Relaxed structures from a DFT study of these cases:
- a parallel bilayer of WS2 in AbA BcB stacking; at -1% biaxial strain, sites lettered from the bottom, anions in capitals
- a parallel bilayer of WS2 midway between AbA BcB and AbA CaC stacking; at -1% biaxial strain, sites lettered from the bottom, anions in capitals
- a parallel bilayer of WS2 in AbA AbA stacking; at -1% biaxial strain, sites lettered from the bottom, anions in capitals
- a parallel bilayer of WS2 sliding from AbA BcB to AbA CaC stacking; at -1% biaxial strain, sites lettered from the bottom, anions in capitals
- a parallel bilayer of WS2 with its upper layer shifted 1/6 of the cell's long diagonal from AbA AbA stacking; at -1% biaxial strain, sites lettered from the bottom, anions in capitals
- a parallel bilayer of WS2 with its upper layer shifted 5/12 of the cell's long diagonal from AbA AbA stacking; at -1% biaxial strain, sites lettered from the bottom, anions in capitals

They can include metastable forms, forms that only their symmetry keeps from distorting, and reference structures, such as a clean host or a free molecule. Many lattices were held, and may come from another functional.

A free-standing sheet (4 S and 2 W atoms), relaxed in r2SCAN+rVV10:
6
Lattice="2.7207 -1.5708 0 2.7207 1.5708 0 0 0 24" pbc="T T F"
S 0 0 6.987
W 1.814 0 8.563
S 0 0 10.139
S 0 0 13.861
W 1.814 0 15.437
S 0 0 17.013

A free-standing sheet (4 S and 2 W atoms), relaxed in r2SCAN+rVV10 with the layers' lateral shift held:
6
Lattice="2.7207 -1.5708 0 2.7207 1.5708 0 0 0 24" pbc="T T F"
S 0.002 0 7.11
W 1.814 0 8.686
S 5.439 0 10.262
S 0.909 0 13.738
W 2.72 0 15.314
S 0.905 0 16.89

A free-standing sheet (4 S and 2 W atoms), relaxed in r2SCAN+rVV10:
6
Lattice="2.7207 -1.5708 0 2.7207 1.5708 0 0 0 24" pbc="T T F"
S 0 0 7.273
W 1.814 0 8.849
S 0 0 10.425
S 1.814 0 13.575
W 3.628 0 15.151
S 1.814 0 16.727

A free-standing sheet (4 S and 2 W atoms), relaxed in r2SCAN+rVV10 with the layers' lateral shift held:
6
Lattice="2.7207 -1.5708 0 2.7207 1.5708 0 0 0 24" pbc="T T F"
S 5.44 0 7.245
W 1.814 0 8.821
S 0.001 0 10.397
S 2.266 0 13.603
W 4.081 0 15.179
S 2.268 0 16.755

A free-standing sheet (4 S and 2 W atoms), relaxed in r2SCAN+rVV10 with the layers' lateral shift held:
6
Lattice="2.7207 -1.5708 0 2.7207 1.5708 0 0 0 24" pbc="T T F"
S 0 0 7.223
W 1.814 0 8.799
S 0 0 10.375
S 2.721 0 13.625
W 4.535 0 15.201
S 2.72 0 16.777

A free-standing sheet (2 S and 1 W atoms), relaxed in r2SCAN+rVV10:
3
Lattice="2.7207 -1.5708 0 2.7207 1.5708 0 0 0 24" pbc="T T F"
S 0 0 10.424
W 1.814 0 12
S 0 0 13.576

A free-standing sheet (2 S and 1 W atoms), relaxed in r2SCAN+rVV10:
3
Lattice="2.7016 -1.5708 0 2.7016 1.5708 0 0 0 18" pbc="T T F"
S 5.403 0 7.42
W 1.802 0 9
S 5.403 0 10.58

A free-standing sheet (2 S and 1 W atoms), relaxed in r2SCAN+rVV10:
3
Lattice="2.7397 -1.5708 0 2.7397 1.5708 0 0 0 18" pbc="T T F"
S 0.001 0 7.428
W 1.825 0 9
S 0.001 0 10.572

A free-standing sheet (4 S and 2 W atoms), relaxed in rev-vdW-DF2:
6
Lattice="2.718 -1.5692 0 2.718 1.5692 0 0 0 24" pbc="T T F"
S 0 0 6.996
W 1.812 0 8.586
S 0 0 10.177
S 0 0 13.823
W 1.812 0 15.414
S 0 0 17.004

A free-standing sheet (4 S and 2 W atoms), relaxed in rev-vdW-DF2 with the layers' lateral shift held:
6
Lattice="2.718 -1.5692 0 2.718 1.5692 0 0 0 24" pbc="T T F"
S 0.002 0 7.112
W 1.812 0 8.701
S 5.433 0 10.293
S 0.908 0 13.707
W 2.718 0 15.298
S 0.904 0 16.888

A free-standing sheet (4 S and 2 W atoms), relaxed in rev-vdW-DF2:
6
Lattice="2.718 -1.5692 0 2.718 1.5692 0 0 0 24" pbc="T T F"
S 0 0 7.287
W 1.812 0 8.877
S 0 0 10.468
S 1.812 0 13.532
W 3.624 0 15.123
S 1.812 0 16.713

A free-standing sheet (4 S and 2 W atoms), relaxed in rev-vdW-DF2 with the layers' lateral shift held:
6
Lattice="2.718 -1.5692 0 2.718 1.5692 0 0 0 24" pbc="T T F"
S 5.435 0 7.256
W 1.812 0 8.846
S 0.001 0 10.437
S 2.264 0 13.563
W 4.077 0 15.154
S 2.266 0 16.744

A free-standing sheet (4 S and 2 W atoms), relaxed in rev-vdW-DF2 with the layers' lateral shift held:
6
Lattice="2.718 -1.5692 0 2.718 1.5692 0 0 0 24" pbc="T T F"
S 0 0 7.231
W 1.812 0 8.821
S 0 0 10.412
S 2.718 0 13.588
W 4.53 0 15.179
S 2.718 0 16.769

A free-standing sheet (2 S and 1 W atoms), relaxed in rev-vdW-DF2:
3
Lattice="2.718 -1.5692 0 2.718 1.5692 0 0 0 24" pbc="T T F"
S 0 0 10.41
W 1.812 0 12
S 0 0 13.59

A free-standing sheet (2 S and 1 W atoms), relaxed in rev-vdW-DF2:
3
Lattice="2.699 -1.5692 0 2.699 1.5692 0 0 0 18" pbc="T T F"
S 5.397 0 7.406
W 1.801 0 9
S 5.397 0 10.594

A free-standing sheet (2 S and 1 W atoms), relaxed in rev-vdW-DF2:
3
Lattice="2.737 -1.5692 0 2.737 1.5692 0 0 0 18" pbc="T T F"
S 0.001 0 7.414
W 1.823 0 9
S 0.001 0 10.586

A free-standing sheet (4 S and 2 W atoms), relaxed in optB86b-vdW:
6
Lattice="2.7165 -1.5684 0 2.7165 1.5684 0 0 0 24" pbc="T T F"
S 0 0 6.992
W 1.811 0 8.582
S 0 0 10.174
S 0 0 13.826
W 1.811 0 15.418
S 0 0 17.008

A free-standing sheet (4 S and 2 W atoms), relaxed in optB86b-vdW with the layers' lateral shift held:
6
Lattice="2.7165 -1.5684 0 2.7165 1.5684 0 0 0 24" pbc="T T F"
S 0.002 0 7.104
W 1.811 0 8.695
S 5.431 0 10.286
S 0.908 0 13.714
W 2.716 0 15.305
S 0.903 0 16.896

A free-standing sheet (4 S and 2 W atoms), relaxed in optB86b-vdW:
6
Lattice="2.7165 -1.5684 0 2.7165 1.5684 0 0 0 24" pbc="T T F"
S 0 0 7.276
W 1.811 0 8.866
S 0 0 10.458
S 1.811 0 13.542
W 3.622 0 15.133
S 1.811 0 16.724

A free-standing sheet (4 S and 2 W atoms), relaxed in optB86b-vdW with the layers' lateral shift held:
6
Lattice="2.7165 -1.5684 0 2.7165 1.5684 0 0 0 24" pbc="T T F"
S 5.432 0 7.244
W 1.811 0 8.835
S 0.001 0 10.427
S 2.263 0 13.573
W 4.075 0 15.165
S 2.265 0 16.756

A free-standing sheet (4 S and 2 W atoms), relaxed in optB86b-vdW with the layers' lateral shift held:
6
Lattice="2.7165 -1.5684 0 2.7165 1.5684 0 0 0 24" pbc="T T F"
S 0 0 7.221
W 1.811 0 8.812
S 0 0 10.403
S 2.717 0 13.597
W 4.528 0 15.188
S 2.716 0 16.779

A free-standing sheet (2 S and 1 W atoms), relaxed in optB86b-vdW:
3
Lattice="2.7165 -1.5684 0 2.7165 1.5684 0 0 0 24" pbc="T T F"
S 0 0 10.41
W 1.811 0 12
S 0 0 13.59

A free-standing sheet (2 S and 1 W atoms), relaxed in optB86b-vdW:
3
Lattice="2.6975 -1.5684 0 2.6975 1.5684 0 0 0 18" pbc="T T F"
S 5.394 0 7.405
W 1.8 0 9
S 5.394 0 10.595

A free-standing sheet (2 S and 1 W atoms), relaxed in optB86b-vdW:
3
Lattice="2.7355 -1.5684 0 2.7355 1.5684 0 0 0 18" pbc="T T F"
S 0.001 0 7.414
W 1.822 0 9
S 0.001 0 10.586

A free-standing sheet (4 S and 2 W atoms), relaxed in LDA:
6
Lattice="2.6843 -1.5498 0 2.6843 1.5498 0 0 0 24" pbc="T T F"
S 0 0 7.01
W 1.79 0 8.586
S 0 0 10.164
S 0 0 13.836
W 1.79 0 15.414
S 0 0 16.99

A free-standing sheet (4 S and 2 W atoms), relaxed in LDA with the layers' lateral shift held:
6
Lattice="2.6843 -1.5498 0 2.6843 1.5498 0 0 0 24" pbc="T T F"
S 0.002 0 7.147
W 1.79 0 8.723
S 5.367 0 10.301
S 0.896 0 13.699
W 2.684 0 15.277
S 0.893 0 16.853

A free-standing sheet (4 S and 2 W atoms), relaxed in LDA:
6
Lattice="2.6843 -1.5498 0 2.6843 1.5498 0 0 0 24" pbc="T T F"
S 0 0 7.368
W 1.79 0 8.945
S 0 0 10.523
S 1.79 0 13.477
W 3.579 0 15.055
S 1.79 0 16.632

A free-standing sheet (4 S and 2 W atoms), relaxed in LDA with the layers' lateral shift held:
6
Lattice="2.6843 -1.5498 0 2.6843 1.5498 0 0 0 24" pbc="T T F"
S 5.367 0 7.33
W 1.789 0 8.906
S 0.001 0 10.484
S 2.236 0 13.516
W 4.027 0 15.093
S 2.238 0 16.67

A free-standing sheet (4 S and 2 W atoms), relaxed in LDA with the layers' lateral shift held:
6
Lattice="2.6843 -1.5498 0 2.6843 1.5498 0 0 0 24" pbc="T T F"
S 0 0 7.297
W 1.79 0 8.873
S 0 0 10.451
S 2.685 0 13.549
W 4.474 0 15.127
S 2.684 0 16.703

A free-standing sheet (2 S and 1 W atoms), relaxed in LDA:
3
Lattice="2.6843 -1.5498 0 2.6843 1.5498 0 0 0 24" pbc="T T F"
S 0 0 10.423
W 1.79 0 12
S 0 0 13.577

A free-standing sheet (2 S and 1 W atoms), relaxed in LDA:
3
Lattice="2.6655 -1.5498 0 2.6655 1.5498 0 0 0 18" pbc="T T F"
S 5.33 0 7.419
W 1.779 0 9
S 5.33 0 10.581

A free-standing sheet (2 S and 1 W atoms), relaxed in LDA:
3
Lattice="2.7031 -1.5498 0 2.7031 1.5498 0 0 0 18" pbc="T T F"
S 0.001 0 7.428
W 1.801 0 9
S 0.001 0 10.572

A free-standing sheet (4 S and 2 W atoms), relaxed in r2SCAN+rVV10 with the layers' lateral shift held:
6
Lattice="2.7207 -1.5708 0 2.7207 1.5708 0 0 0 24" pbc="T T F"
S 2.721 1.568 7.173
W 1.814 0 8.749
S 2.721 -1.568 10.325
S 2.721 0.39 13.675
W 4.535 0.393 15.251
S 2.721 0.395 16.827
